Relaxed structures from a DFT study of perovskite SrTiO3 with 1 Zn for Ti and 2 Nb for Ti in 8 formula units; lowest arrangement found, stress-free

They can include metastable forms, forms that only their symmetry keeps from distorting, and reference structures, such as a clean host or a free molecule. Many lattices were held, and may come from another functional. Learned potentials proposed many of the starting structures, and made any amorphous part.

A crystal, started in the perovskite structure (2 Nb, 24 O, 8 Sr, 5 Ti and 1 Zn atoms), loosely relaxed in PBEsol with the lattice free:
40
Lattice="7.9341 0.0035 -0.0049 0.0035 7.821 0.0026 -0.0048 0.0026 7.8188" pbc="T T T"
O 2.008 2.289 0.016
O 5.981 5.98 0.013
O 5.852 1.875 0.072
O 2.015 0.002 1.62
O 5.972 3.948 1.844
O 0.004 1.896 1.874
Ti 1.849 2.012 1.91
Ti 5.793 2.005 1.938
O 3.915 5.783 1.865
Nb 1.899 5.9 1.914
Ti 5.851 5.904 1.918
O 3.896 2.038 2.022
O 7.886 5.956 2.033
O 5.827 7.81 2.039
O 1.866 3.912 2.301
O 5.986 2.06 3.808
Sr 4.008 0.082 3.918
Sr 7.706 0.07 3.908
O 1.868 1.619 3.886
Sr 4.007 3.907 3.909
Sr 7.705 3.916 3.927
O 5.817 5.785 3.874
O 2.03 6.2 3.91
O 2.001 3.936 5.531
O 3.851 1.888 5.802
Nb 1.919 1.995 5.812
Zn 5.886 1.979 5.842
O 0.004 5.824 5.773
Ti 1.848 5.923 5.822
Ti 5.789 5.893 5.832
O 5.975 7.752 5.758
O 0.009 2.024 5.935
O 5.862 4.015 5.946
O 3.895 5.938 5.947
O 1.873 7.808 6.201
Sr 4 0.088 7.741
Sr 7.704 0.085 7.747
Sr 4.002 3.914 7.737
Sr 7.702 3.894 7.742
O 1.852 5.525 7.818

A crystal, started in the perovskite structure (2 Nb, 24 O, 8 Sr, 5 Ti and 1 Zn atoms), loosely relaxed in PBEsol with the lattice free:
40
Lattice="7.8109 0.0013 -0.0034 0.0013 7.8133 0.0035 -0.0035 0.0036 7.9472" pbc="T T T"
O 1.937 1.912 0.033
O 5.879 5.847 0.075
O 6.273 0.024 1.924
O 3.961 1.604 1.905
Ti 1.989 1.991 1.862
Nb 5.898 1.97 1.943
O 2.368 3.905 1.921
O 0.072 5.513 1.917
Nb 1.999 5.89 1.948
Ti 5.91 5.888 1.945
O 1.662 0.013 2.029
O 0.069 2.31 2.046
O 5.57 3.904 1.978
O 3.951 6.216 1.993
O 5.956 5.896 3.826
O 5.846 1.933 3.933
O 1.973 5.812 3.936
O 2.093 2.014 3.965
Sr 4.005 3.98 4.05
Sr 7.806 3.99 4.055
Sr 4.003 7.785 4.053
Sr 7.796 7.783 4.058
Ti 2.001 1.981 5.817
O 2.128 0.027 5.902
O 0.071 1.849 5.882
Ti 5.897 1.972 5.914
O 6.026 3.839 5.897
O 3.876 5.762 5.894
Ti 2.005 5.884 5.916
Zn 5.91 5.879 5.921
O 5.802 0.1 5.953
O 3.949 2.087 6.022
O 1.89 3.906 6.001
O 0.138 5.987 5.962
Sr -0.004 3.971 7.77
Sr 4.003 3.987 7.77
Sr 0.007 7.795 7.767
Sr 3.998 7.786 7.765
O 5.986 2.001 7.931
O 2.042 5.926 7.934

A crystal, started in the perovskite structure (2 Nb, 24 O, 8 Sr, 5 Ti and 1 Zn atoms), loosely relaxed in PBEsol with the lattice free:
40
Lattice="7.8661 0.0002 0.0072 0.0002 7.8434 0.0006 0.0072 0.0006 7.8633" pbc="T T T"
O 5.892 1.629 0.032
O 1.95 5.787 0.028
O 5.907 6.124 0.02
O 1.958 1.955 0.099
O 5.595 3.884 1.679
O 1.678 7.761 1.917
O 3.941 1.631 1.987
Ti 1.965 2.03 1.973
Nb 5.877 1.965 1.971
O 7.83 2.204 1.963
O 2.228 3.888 2.023
O 7.841 5.539 1.968
Ti 1.921 5.931 1.97
Nb 5.879 5.886 1.976
O 3.932 6.123 1.982
O 6.176 7.802 2.265
O 1.947 1.856 3.842
O 5.876 2.206 3.92
O 5.875 5.539 3.927
O 1.953 5.896 3.913
Sr 0.093 3.877 4.049
Sr 0.123 0.061 4.076
Sr 3.797 0.05 4.051
Sr 3.804 3.883 4.055
O 5.837 7.762 5.631
Zn 1.953 1.938 5.903
O 7.76 1.856 5.906
O 4.016 1.956 5.91
Ti 5.888 2.029 5.925
O 1.912 3.967 5.853
O 3.95 5.789 5.91
Ti 1.927 5.86 5.901
Ti 5.866 5.933 5.888
O 7.837 5.895 5.896
O 2.009 7.726 5.951
O 5.944 3.889 6.184
Sr 3.772 3.88 7.724
Sr 3.802 0.044 7.758
Sr 0.095 0.054 7.752
Sr 0.1 3.883 7.76

A crystal, started in the perovskite structure (2 Nb, 24 O, 8 Sr, 5 Ti and 1 Zn atoms), relaxed in PBEsol with the lattice free:
40
Lattice="7.9368 -0.0007 0 -0.0008 7.8157 -0.001 -0.0001 -0.001 7.8172" pbc="T T T"
O 5.931 2.161 0.017
O 1.982 6.283 0.022
Sr 3.98 0.127 0.065
Sr 7.846 0.116 0.066
Sr 3.978 3.942 0.07
Sr 7.85 3.937 0.071
O 5.939 5.747 0.055
O 1.976 4.033 1.639
O 5.941 0.024 1.848
Zn 1.949 2.014 1.99
O 4.037 1.987 1.994
Ti 5.921 2.04 1.97
O 7.808 2.022 2.009
Nb 1.947 5.929 1.968
O 3.961 5.937 2.011
Ti 5.913 5.938 1.952
O 7.899 5.9 1.993
O 5.907 3.99 2.157
O 1.939 7.806 2.371
Sr 3.971 0.121 3.877
Sr 7.845 0.117 3.892
Sr 3.969 3.933 3.886
Sr 7.85 3.936 3.886
O 5.916 1.851 3.984
O 1.965 2.372 4.016
O 1.965 5.557 3.977
O 5.953 6.075 3.961
O 1.989 0.031 5.544
O 5.963 3.952 5.75
Nb 1.947 2.031 5.905
O 3.962 2.021 5.915
O 7.899 1.988 5.898
Ti 5.914 2.052 5.877
O 0.02 5.927 5.92
Ti 1.865 5.938 5.871
O 3.973 5.893 5.907
Ti 5.829 5.962 5.865
O 5.931 0.047 6.078
O 1.959 3.985 6.269
O 1.95 1.639 7.79

A crystal, started in the perovskite structure (2 Nb, 24 O, 8 Sr, 5 Ti and 1 Zn atoms), relaxed in r2SCAN+rVV10 with the lattice free:
40
Lattice="7.9448 -0.0007 0.001 -0.0008 7.8299 -0.0004 0.001 -0.0004 7.8307" pbc="T T T"
O 5.933 2.133 0.014
O 1.979 6.277 0.02
Sr 3.983 0.12 0.071
Sr 7.854 0.111 0.073
Sr 3.982 3.941 0.079
Sr 7.856 3.939 0.074
O 5.948 5.8 0.052
O 1.965 4.043 1.662
O 5.935 0.027 1.883
Zn 1.951 2.019 1.995
O 4.041 2.009 1.998
Ti 5.927 2.032 1.982
O 7.815 2.019 2.004
Nb 1.949 5.939 1.979
O 3.966 5.938 2.006
Ti 5.92 5.943 1.967
O 7.907 5.927 2
O 5.925 4.001 2.122
O 1.954 7.823 2.348
Sr 3.979 0.116 3.894
Sr 7.854 0.114 3.904
Sr 3.978 3.936 3.898
Sr 7.857 3.941 3.898
O 5.927 1.894 3.989
O 1.963 2.357 4.022
O 1.972 5.589 3.983
O 5.954 6.054 3.964
O 1.98 0.034 5.572
O 5.956 3.964 5.792
Nb 1.95 2.03 5.913
O 3.967 2.017 5.918
Ti 5.921 2.046 5.897
O 7.908 2.009 5.912
O 0.023 5.931 5.922
Ti 1.869 5.943 5.89
O 3.979 5.923 5.917
Ti 5.837 5.961 5.885
O 5.948 0.052 6.047
O 1.973 3.996 6.259
O 1.957 1.671 7.803

A crystal, started in the perovskite structure (Nb2Sr8Ti5ZnO24), relaxed in LDA with the lattice free:
{"group": "P4", "cell": {"a": 7.734, "c": 7.871}, "sites": [["Nb", "2c", 0, 0.5, 0.2459], ["O", "1a", 0, 0, 0.0013], ["O", "1a", 0, 0, 0.4994], ["O", "1b", 0.5, 0.5, 0.5078], ["O", "1b", 0.5, 0.5, 0.9843], ["O", "2c", 0, 0.5, 0.4992], ["O", "2c", 0, 0.5, 0.9947], ["O", "4d", 0.0228, 0.7498, 0.7489], ["O", "4d", 0.049, 0.2468, 0.2485], ["O", "4d", 0.2423, 0.5496, 0.2463], ["O", "4d", 0.2465, 0.4785, 0.7462], ["Sr", "4d", 0.2553, 0.7435, 0.5017], ["Sr", "4d", 0.2554, 0.2556, 0.9889], ["Ti", "1a", 0, 0, 0.2365], ["Ti", "1a", 0, 0, 0.736], ["Ti", "1b", 0.5, 0.5, 0.7461], ["Ti", "2c", 0, 0.5, 0.7458], ["Zn", "1b", 0.5, 0.5, 0.2456]]}
